Relaxed structures: R-3m LiCoO2(0001) on I-42d CuAlSe2(103)

8 cells of LiCoO2(0001) on 1 of CuAlSe2(103), with [11-20] along [010]; the film is strained by +3.1% and −0.5% in the plane and −0.8% along its normal. The learned potential PET-MAD placed the film on the substrate, for up to three pairs of terminations. DFT then relaxed up to 6 Å on each side of the interface, with the rest of the substrate held and the rest of the film rigid, and the same atoms of each slab alone.

The interface (16 Al, 32 Co, 16 Cu, 32 Li, 64 O and 32 Se atoms), relaxed in r2SCAN+rVV10:
192
Lattice="5.5753 0 0 -2.7877 10.0129 0 0 0 57.6" pbc="T T F"
Se 4.118 0.871 7.02
Se 1.421 7.025 7.901
Al 2.247 9.253 8.229
Se 1.452 3.224 8.926
Cu 3.148 1.113 9.114
Al 2.392 5.332 9.188
Se -1.408 9.386 9.668
Cu 0.199 7.5 9.918
Se -1.244 5.587 10.478
Al 0.033 3.53 10.788
Se 4.177 1.663 11.225
Al 2.832 9.792 11.595
Se 1.409 7.893 11.986
Cu 2.787 5.924 12.284
Se 1.382 4.021 12.749
Cu 2.788 2.099 13.133
Se 1.394 0.169 13.51
Al 0 8.27 13.899
Se -1.382 6.349 14.282
Al 0 4.428 14.666
Se 4.181 2.516 15.055
Cu 0 0.585 15.432
Se 1.382 8.677 15.815
Cu 2.788 6.756 16.199
Se 1.394 4.825 16.576
Al 2.788 2.914 16.965
Se 1.405 0.992 17.348
Al 0 9.084 17.732
Se -1.394 7.173 18.121
Cu 0 5.242 18.498
Se 4.17 3.321 18.881
Cu 0 1.4 19.265
Se 1.394 9.482 19.642
Al 2.788 7.57 20.031
Se 1.405 5.649 20.414
Al 2.788 3.728 20.798
Se 1.394 1.816 21.187
Cu 0 9.898 21.564
Se -1.405 7.977 21.947
Cu 0 6.056 22.331
Se 4.181 4.125 22.708
Al 0 2.214 23.097
Se 4.193 0.293 23.48
Al 2.788 8.384 23.864
Se 1.394 6.473 24.253
Cu 2.788 4.542 24.63
Se 1.382 2.621 25.013
Cu 2.788 0.7 25.396
Se -1.394 8.782 25.773
Al 0.036 6.882 26.15
Se -1.38 4.975 26.522
Al -0.001 3.026 26.94
Se 4.224 1.049 27.273
Cu 2.972 9.154 27.889
Se 1.31 7.323 28.127
Cu 3.065 5.523 28.575
Se 1.499 3.546 28.729
Al 2.81 1.532 29.178
Al -0.787 7.63 29.27
Cu -0.496 3.981 29.937
Se -1.506 9.79 29.951
Se -1.512 5.954 30.716
Se 4.178 2.052 30.952
Cu -0.033 0.442 32.016
Li -0.213 3.683 32.746
Li 2.651 1.988 32.913
Li -0.148 6.923 32.899
Li 2.68 6.866 32.876
O 1.271 7.737 33.845
O 2.655 0.33 33.891
O 5.459 0.275 33.886
O 1.241 2.809 33.91
O -0.132 5.266 33.929
O -1.528 7.744 33.866
O 4.063 2.819 33.956
O 2.656 5.299 33.953
Co -0.128 8.653 34.837
Co 1.262 1.129 34.884
Co 4.055 1.132 34.881
Co 2.654 3.656 34.913
Co -1.528 6.12 34.925
Co 1.266 6.12 34.92
Co 2.66 8.631 34.851
Co -0.131 3.629 34.979
O -0.129 1.96 35.931
O 2.657 1.97 35.901
O 1.268 4.484 35.949
O -0.129 7.011 35.896
O 2.655 6.998 35.902
O -1.52 9.473 35.857
O 1.265 9.474 35.85
O 4.044 4.48 35.951
Li 2.658 0.289 37.175
Li 5.444 0.291 37.181
Li 1.268 2.778 37.201
Li 4.044 2.778 37.2
Li -0.13 5.3 37.211
Li 2.655 5.286 37.213
Li -1.52 7.798 37.176
Li 1.258 7.798 37.175
O 1.263 1.094 38.489
O 4.05 1.094 38.489
O -0.131 3.598 38.489
O 2.656 3.598 38.489
O -1.525 6.101 38.489
O 1.263 6.101 38.489
O -0.131 8.604 38.489
O 2.656 8.604 38.489
Co -0.131 1.944 39.495
Co 2.657 1.944 39.495
Co 1.263 4.447 39.495
Co 4.051 4.447 39.495
Co -0.131 6.95 39.495
Co 2.657 6.95 39.495
Co -1.525 9.453 39.495
Co 1.263 9.453 39.495
O 2.656 0.289 40.502
O 5.444 0.289 40.502
O 1.262 2.792 40.502
O 4.05 2.792 40.502
O -0.131 5.295 40.502
O 2.656 5.295 40.502
O -1.525 7.798 40.502
O 1.262 7.798 40.502
Li 1.263 1.109 41.788
Li 4.05 1.109 41.788
Li -0.131 3.612 41.788
Li 2.656 3.612 41.788
Li -1.525 6.115 41.788
Li 1.263 6.115 41.788
Li -0.131 8.619 41.788
Li 2.656 8.619 41.788
O -0.131 1.929 43.073
O 2.656 1.929 43.073
O 1.263 4.432 43.073
O 4.05 4.432 43.073
O -0.131 6.935 43.073
O 2.656 6.935 43.073
O -1.525 9.438 43.073
O 1.263 9.438 43.073
Co 2.657 0.275 44.079
Co 5.444 0.275 44.079
Co 1.263 2.778 44.079
Co 4.051 2.778 44.079
Co -0.131 5.281 44.079
Co 2.657 5.281 44.079
Co -1.525 7.784 44.079
Co 1.263 7.784 44.079
O 1.262 1.123 45.086
O 4.05 1.123 45.086
O -0.131 3.626 45.086
O 2.656 3.626 45.086
O -1.525 6.13 45.086
O 1.262 6.13 45.086
O -0.131 8.633 45.086
O 2.656 8.633 45.086
Li -0.129 1.929 46.396
Li 2.658 1.929 46.396
Li 1.264 4.432 46.386
Li 4.051 4.432 46.386
Li -0.129 6.936 46.396
Li 2.658 6.936 46.396
Li -1.524 9.439 46.386
Li 1.263 9.439 46.386
O 2.655 0.253 47.703
O 5.443 0.253 47.703
O 1.261 2.713 47.683
O 4.049 2.713 47.683
O -0.132 5.26 47.703
O 2.655 5.26 47.703
O -1.526 7.72 47.683
O 1.261 7.72 47.683
Co 1.262 1.07 48.721
Co 4.05 1.07 48.721
Co -0.133 3.594 48.662
Co 2.655 3.594 48.662
Co -1.526 6.076 48.721
Co 1.262 6.076 48.721
Co -0.133 8.601 48.662
Co 2.655 8.601 48.662
O -0.132 1.96 49.718
O 2.655 1.96 49.718
O 1.26 4.407 49.657
O 4.047 4.407 49.657
O -0.132 6.966 49.718
O 2.655 6.966 49.718
O -1.528 9.414 49.657
O 1.26 9.414 49.657
Li 1.262 2.813 50.592
Li 4.05 2.813 50.592
Li -1.526 7.82 50.592
Li 1.262 7.82 50.592

The strained slab of R-3m LiCoO2(0001) alone (32 Co, 32 Li and 64 O atoms), relaxed in r2SCAN+rVV10:
128
Lattice="5.5753 0 0 -2.7877 10.0129 0 0 0 30.72" pbc="T T F"
Li -0.137 1.903 6.562
Li 2.651 1.903 6.562
Li -0.136 6.91 6.562
Li 2.651 6.91 6.562
O 1.257 2.743 7.438
O 4.045 2.743 7.438
O -1.53 7.75 7.438
O 1.257 7.75 7.438
O 2.651 0.296 7.491
O 5.439 0.296 7.491
O -0.137 5.303 7.491
O 2.651 5.303 7.491
Co -0.137 3.635 8.443
Co 2.651 3.635 8.443
Co -0.137 8.642 8.443
Co 2.651 8.642 8.443
Co 1.257 1.107 8.489
Co 4.045 1.107 8.489
Co -1.53 6.113 8.489
Co 1.257 6.113 8.489
O -0.137 1.983 9.482
O 2.651 1.983 9.482
O 1.257 4.452 9.461
O 4.045 4.452 9.461
O -0.136 6.99 9.482
O 2.651 6.99 9.482
O -1.53 9.459 9.461
O 1.257 9.459 9.461
Li 2.651 0.275 10.775
Li 5.439 0.277 10.775
Li 1.257 2.776 10.759
Li 4.044 2.775 10.76
Li -0.135 5.282 10.775
Li 2.653 5.282 10.775
Li -1.531 7.782 10.76
Li 1.257 7.782 10.76
O 1.259 1.079 12.062
O 4.046 1.079 12.062
O -0.135 3.583 12.062
O 2.652 3.583 12.062
O -1.529 6.086 12.062
O 1.259 6.086 12.062
O -0.135 8.589 12.062
O 2.652 8.589 12.062
Co -0.135 1.928 13.068
Co 2.653 1.928 13.068
Co 1.259 4.432 13.068
Co 4.046 4.432 13.068
Co -0.135 6.935 13.068
Co 2.653 6.935 13.068
Co -1.529 9.438 13.068
Co 1.259 9.438 13.068
O 2.652 0.274 14.074
O 5.44 0.274 14.074
O 1.258 2.777 14.074
O 4.046 2.777 14.074
O -0.135 5.28 14.074
O 2.652 5.28 14.074
O -1.529 7.783 14.074
O 1.258 7.783 14.074
Li 1.258 1.094 15.36
Li 4.046 1.094 15.36
Li -0.135 3.597 15.36
Li 2.652 3.597 15.36
Li -1.529 6.1 15.36
Li 1.258 6.1 15.36
Li -0.135 8.604 15.36
Li 2.652 8.604 15.36
O -0.135 1.914 16.645
O 2.652 1.914 16.645
O 1.259 4.417 16.645
O 4.046 4.417 16.645
O -0.135 6.92 16.645
O 2.652 6.92 16.645
O -1.529 9.423 16.645
O 1.259 9.423 16.645
Co 2.653 0.26 17.651
Co 5.44 0.26 17.651
Co 1.259 2.763 17.651
Co 4.046 2.763 17.651
Co -0.135 5.266 17.651
Co 2.653 5.266 17.651
Co -1.529 7.769 17.651
Co 1.259 7.769 17.651
O 1.258 1.108 18.658
O 4.046 1.108 18.658
O -0.135 3.611 18.658
O 2.652 3.611 18.658
O -1.529 6.115 18.658
O 1.258 6.115 18.658
O -0.135 8.618 18.658
O 2.652 8.618 18.658
Li -0.133 1.914 19.969
Li 2.654 1.914 19.969
Li 1.259 4.417 19.959
Li 4.047 4.417 19.959
Li -0.133 6.921 19.969
Li 2.654 6.921 19.969
Li -1.528 9.424 19.959
Li 1.259 9.424 19.959
O 2.651 0.238 21.275
O 5.439 0.238 21.275
O 1.257 2.698 21.255
O 4.045 2.698 21.255
O -0.137 5.245 21.275
O 2.651 5.245 21.275
O -1.531 7.705 21.255
O 1.257 7.705 21.255
Co -0.137 3.579 22.235
Co 2.651 3.579 22.235
Co -0.137 8.585 22.235
Co 2.651 8.585 22.235
Co 1.258 1.054 22.293
Co 4.045 1.054 22.293
Co -1.53 6.061 22.293
Co 1.258 6.061 22.293
O 1.255 4.392 23.229
O 4.043 4.392 23.229
O -1.532 9.399 23.229
O 1.255 9.399 23.229
O -0.136 1.945 23.291
O 2.651 1.945 23.291
O -0.136 6.951 23.291
O 2.651 6.951 23.291
Li 1.258 2.798 24.164
Li 4.046 2.798 24.164
Li -1.53 7.805 24.164
Li 1.258 7.805 24.164

The interface (16 Al, 32 Co, 16 Cu, 32 Li, 64 O and 32 Se atoms), relaxed in r2SCAN+rVV10:
192
Lattice="5.5753 0 0 -2.7877 10.0129 0 0 0 57.6" pbc="T T F"
Se -1.741 9.312 6.899
Se -1.481 5.567 7.48
Cu 2.582 0.673 7.743
Cu -0.474 7.664 8.053
Se 4.288 1.742 8.763
Al -0.52 3.994 8.787
Al -2.702 9.728 8.987
Se 1.439 7.807 9.466
Cu 3.124 5.856 9.623
Se 1.383 4.074 10.21
Cu 2.736 2.078 10.59
Se 1.383 0.131 10.999
Al 0.034 8.25 11.344
Se -1.393 6.338 11.746
Al 0 4.428 12.14
Se 4.181 2.516 12.53
Cu 0 0.585 12.907
Se 1.382 8.677 13.29
Cu 2.788 6.756 13.673
Se 1.394 4.825 14.05
Al 2.788 2.914 14.44
Se 1.405 0.992 14.823
Al 0 9.084 15.206
Se -1.394 7.173 15.596
Cu 0 5.242 15.973
Se 4.17 3.321 16.356
Cu 0 1.4 16.739
Se 1.394 9.482 17.116
Al 2.788 7.57 17.506
Se 1.405 5.649 17.889
Al 2.788 3.728 18.272
Se 1.394 1.816 18.662
Cu 0 9.898 19.039
Se -1.405 7.977 19.422
Cu 0 6.056 19.805
Se 4.181 4.125 20.182
Al 0 2.214 20.572
Se 4.193 0.293 20.955
Al 2.788 8.384 21.338
Se 1.394 6.473 21.727
Cu 2.788 4.542 22.105
Se 1.382 2.621 22.488
Cu 2.788 0.7 22.871
Se -1.394 8.782 23.248
Al 0 6.87 23.637
Se 4.193 4.949 24.021
Al 0 3.028 24.404
Se 4.181 1.116 24.794
Cu 2.788 9.199 25.171
Se 1.379 7.298 25.562
Cu 2.767 5.393 26.109
Se 1.432 3.377 26.318
Al 2.856 1.488 26.725
Se -1.389 9.631 27.046
Al 0.018 7.771 27.526
Se -1.216 5.715 27.881
Cu 0.337 3.938 28.402
Se 4.226 1.979 28.643
Al 2.139 5.846 28.768
Cu 2.75 9.932 28.984
Se 1.378 7.991 29.446
Al 2.348 2.083 30.124
Se 1.513 4.254 30.526
Se 1.446 0.162 30.84
Li 0.022 4.773 32.991
Li 2.778 4.793 33.015
Li -0.018 9.753 32.98
Li 2.818 9.823 32.966
O -0.003 1.38 34.048
O 2.793 1.375 34.036
O 1.396 3.94 33.985
O 4.184 3.945 33.963
O 0.001 6.382 34.025
O 2.789 6.387 34.028
O -1.396 8.945 34.01
O 1.4 8.958 33.981
Co 1.395 0.568 35.017
Co 4.182 0.569 35.017
Co 0 3.051 34.968
Co 2.79 3.05 34.966
Co -1.392 5.576 35.008
Co 1.394 5.576 35.013
Co 0.002 8.059 34.969
Co 2.787 8.061 34.97
O 1.396 2.236 35.991
O 4.181 2.236 35.992
O -0.001 4.704 36.006
O 2.79 4.703 36.005
O -1.393 7.233 35.989
O 1.394 7.233 35.99
O 0.001 9.706 36.013
O 2.788 9.709 36.015
Li -0.002 1.397 37.289
Li 2.787 1.397 37.289
Li 1.394 3.902 37.273
Li 4.18 3.903 37.274
Li -0.001 6.402 37.285
Li 2.787 6.403 37.285
Li -1.394 8.906 37.275
Li 1.393 8.906 37.276
O 1.393 0.591 38.583
O 4.181 0.591 38.583
O -0.001 3.094 38.583
O 2.787 3.094 38.583
O -1.395 5.597 38.583
O 1.393 5.597 38.583
O -0.001 8.1 38.583
O 2.787 8.1 38.583
Co 1.393 2.245 39.589
Co 4.181 2.245 39.589
Co -0.001 4.748 39.589
Co 2.787 4.748 39.589
Co -1.395 7.251 39.589
Co 1.393 7.251 39.589
Co -0.001 9.755 39.589
Co 2.787 9.755 39.589
O -0.001 1.396 40.595
O 2.787 1.396 40.595
O 1.393 3.9 40.595
O 4.181 3.9 40.595
O -0.001 6.403 40.595
O 2.787 6.403 40.595
O -1.395 8.906 40.595
O 1.393 8.906 40.595
Li 1.393 0.576 41.881
Li 4.181 0.576 41.881
Li -0.001 3.079 41.881
Li 2.787 3.079 41.881
Li -1.395 5.583 41.881
Li 1.393 5.583 41.881
Li -0.001 8.086 41.881
Li 2.787 8.086 41.881
O 1.393 2.26 43.166
O 4.181 2.26 43.166
O -0.001 4.763 43.166
O 2.787 4.763 43.166
O -1.395 7.266 43.166
O 1.393 7.266 43.166
O -0.001 9.769 43.166
O 2.787 9.769 43.166
Co -0.001 1.411 44.173
Co 2.787 1.411 44.173
Co 1.393 3.914 44.173
Co 4.181 3.914 44.173
Co -0.001 6.417 44.173
Co 2.787 6.417 44.173
Co -1.395 8.92 44.173
Co 1.393 8.92 44.173
O 1.393 0.562 45.179
O 4.181 0.562 45.179
O -0.001 3.065 45.179
O 2.787 3.065 45.179
O -1.395 5.568 45.179
O 1.393 5.568 45.179
O -0.001 8.072 45.179
O 2.787 8.072 45.179
Li 1.394 2.259 46.48
Li 4.181 2.259 46.48
Li 0.001 4.762 46.49
Li 2.789 4.762 46.49
Li -1.394 7.266 46.48
Li 1.394 7.266 46.48
Li 0.001 9.769 46.49
Li 2.789 9.769 46.49
O -0.002 1.432 47.796
O 2.785 1.432 47.796
O 1.391 3.978 47.776
O 4.179 3.978 47.776
O -0.002 6.438 47.796
O 2.785 6.438 47.796
O -1.396 8.985 47.776
O 1.392 8.985 47.776
Co 1.392 0.616 48.814
Co 4.18 0.616 48.814
Co -0.002 3.098 48.756
Co 2.785 3.098 48.756
Co -1.395 5.622 48.814
Co 1.392 5.622 48.814
Co -0.002 8.104 48.756
Co 2.785 8.104 48.756
O 1.39 2.284 49.751
O 4.178 2.284 49.751
O -0.002 4.732 49.812
O 2.786 4.732 49.812
O -1.398 7.291 49.751
O 1.39 7.291 49.751
O -0.002 9.738 49.812
O 2.786 9.738 49.812
Li 1.392 3.878 50.685
Li 4.18 3.878 50.685
Li -1.395 8.885 50.685
Li 1.392 8.885 50.685
